Relaxed structures: P21/m Ta2Se3(10-1) on P42/nmc HfO2(100)

1 cell of Ta2Se3(10-1) on 2 of HfO2(100), with [010] along [010]; the film is strained by +4.4% and +4.0% in the plane and −2.7% along its normal. The learned potential PET-MAD placed the film on the substrate, for up to three pairs of terminations. DFT then relaxed up to 6 Å on each side of the interface, with the rest of the substrate held and the rest of the film rigid, and the same atoms of each slab alone.

The strained slab of P21/m Ta2Se3(10-1) alone (12 Se and 8 Ta atoms), relaxed in r2SCAN+rVV10:
20
Lattice="3.5642 0 0 0 10.3046 0 0 0 22.4" pbc="T T F"
Se 1.766 1.6 6.541
Se 3.548 8.525 6.63
Se 3.545 4.761 6.927
Ta 1.763 6.606 7.423
Ta 1.765 9.926 8.147
Ta 3.548 2.277 8.294
Ta 3.55 5.629 9.407
Se 1.768 7.503 9.769
Se 3.547 0.282 9.854
Se 1.766 3.582 9.999
Se 3.547 5.711 12.38
Se 1.765 8.993 12.475
Se 3.551 1.733 12.63
Ta 1.768 3.64 12.959
Ta 1.764 7.027 14.067
Ta 3.545 9.602 14.199
Ta 3.544 2.639 14.949
Se 1.763 4.467 15.463
Se 1.767 0.709 15.694
Se 3.544 7.627 15.819
